Relaxed structures: MoSe2 on Bi2Se3

In the stack, the two sheets are strained by up to about 3% to share a cell.

The stack (Bi24Mo19Se74), relaxed in r2SCAN+rVV10:
117
Lattice="14.3645 0 0 -7.1822 12.44 0 0 0 27.7799" pbc="T T F"
Se 0 0 7.01
Se 7.183 0 7.01
Se 3.591 2.074 7.009
Se 10.774 2.073 7.009
Se 0 4.147 7.009
Se 7.182 4.147 7.009
Se -3.591 6.221 7.01
Se 3.59 6.22 7.01
Se 0 8.294 7.009
Se 7.182 8.293 7.009
Se -3.591 10.367 7.009
Se 3.591 10.366 7.009
Bi 2.394 0 8.56
Bi 9.575 0.002 8.562
Bi -1.199 2.074 8.562
Bi 5.987 2.075 8.563
Bi 2.396 4.147 8.561
Bi 9.575 4.147 8.565
Bi -1.198 6.219 8.562
Bi 5.987 6.22 8.563
Bi 2.394 8.294 8.561
Bi 9.576 8.291 8.562
Bi -1.197 10.366 8.561
Bi 5.984 10.367 8.561
Se 4.784 0 10.507
Se 11.97 0 10.506
Se 1.198 2.073 10.509
Se 8.378 2.074 10.499
Se -2.392 4.143 10.501
Se 4.788 4.147 10.503
Se 1.197 6.219 10.505
Se 8.38 6.222 10.499
Se -2.393 8.294 10.504
Se 4.79 8.296 10.505
Se -5.984 10.367 10.508
Se 1.196 10.366 10.505
Bi 7.189 -0.001 12.446
Bi 14.36 -0.001 12.433
Bi 3.596 2.077 12.437
Bi 10.77 2.076 12.447
Bi -0.004 4.155 12.442
Bi -3.592 6.22 12.449
Bi 3.589 6.221 12.447
Bi 0.002 8.294 12.449
Bi 7.179 8.286 12.444
Bi -3.586 10.363 12.437
Bi 3.587 10.363 12.447
Bi 7.184 4.146 12.451
Se 2.401 0.002 13.977
Se 5.995 2.085 14.001
Se 13.151 2.076 13.991
Se 9.573 4.146 14.012
Se 2.389 4.161 13.996
Se -1.199 6.223 14.008
Se 5.987 6.217 14.009
Se -4.781 8.282 13.998
Se 2.392 8.293 14.011
Se -1.184 10.366 14.002
Se 5.979 10.352 13.991
Se 2.39 12.438 14.007
Se 8.247 2.568 17.442
Se 11.281 3.877 17.446
Se 5.599 4.529 17.446
Se 8.624 5.848 17.442
Se 2.959 6.495 17.445
Se -2.72 7.157 17.446
Se 0.306 8.463 17.443
Se 3.34 9.779 17.447
Se 0.682 11.736 17.446
Se 10.904 0.609 17.453
Se 5.214 1.253 17.464
Se -0.432 1.911 17.475
Se 2.58 3.21 17.469
Se -0.061 5.182 17.452
Se 5.982 7.819 17.451
Se 8.997 9.131 17.467
Se -2.351 10.429 17.463
Se 6.366 11.097 17.474
Se -4.986 12.391 17.488
Mo 0.311 0.172 19.147
Mo 9.004 0.824 19.11
Mo 3.336 1.476 19.14
Mo 12.031 2.136 19.121
Mo 6.358 2.787 19.114
Mo 0.691 3.444 19.13
Mo 9.384 4.098 19.106
Mo 3.712 4.751 19.117
Mo -1.957 5.409 19.111
Mo 6.735 6.063 19.109
Mo 1.067 6.718 19.11
Mo 9.757 7.373 19.115
Mo 4.09 8.028 19.111
Mo -1.582 8.681 19.114
Mo 7.111 9.34 19.129
Mo 1.444 9.991 19.109
Mo -4.228 10.644 19.139
Mo 4.468 11.303 19.122
Mo -1.203 11.952 19.122
Se 10.89 0.609 20.781
Se 5.233 1.262 20.789
Se -0.45 1.923 20.797
Se 8.25 2.571 20.773
Se 2.581 3.229 20.793
Se 11.271 3.884 20.776
Se 5.604 4.536 20.776
Se -0.068 5.196 20.781
Se 8.625 5.841 20.773
Se 2.956 6.501 20.776
Se -2.715 7.152 20.777
Se 5.977 7.805 20.779
Se 0.312 8.463 20.775
Se 9.002 9.111 20.791
Se 3.331 9.77 20.778
Se -2.33 10.423 20.788
Se 6.351 11.081 20.796
Se 0.691 11.737 20.777
Se -4.98 12.389 20.806
